Relaxed crystal structures

SiB2O5 (Pna21), relaxed in r2SCAN:
{"group": "Pna2_1", "cell": {"a": 9.682, "b": 8.069, "c": 5.008}, "sites": [["B", "4a", -0.0051, 0.3361, 0], ["B", "4a", 0.1483, 0.2332, 0.3431], ["Si", "4a", 0.1907, 0.5377, 0.1699], ["O", "4a", 0.0735, 0.4764, 0.9557], ["O", "4a", 0.0378, 0.2152, 0.1729], ["O", "4a", 0.2269, 0.3746, 0.3477], ["O", "4a", 0.1266, 0.6811, 0.3642], ["O", "4a", 0.3233, 0.6068, 0.0145]]}
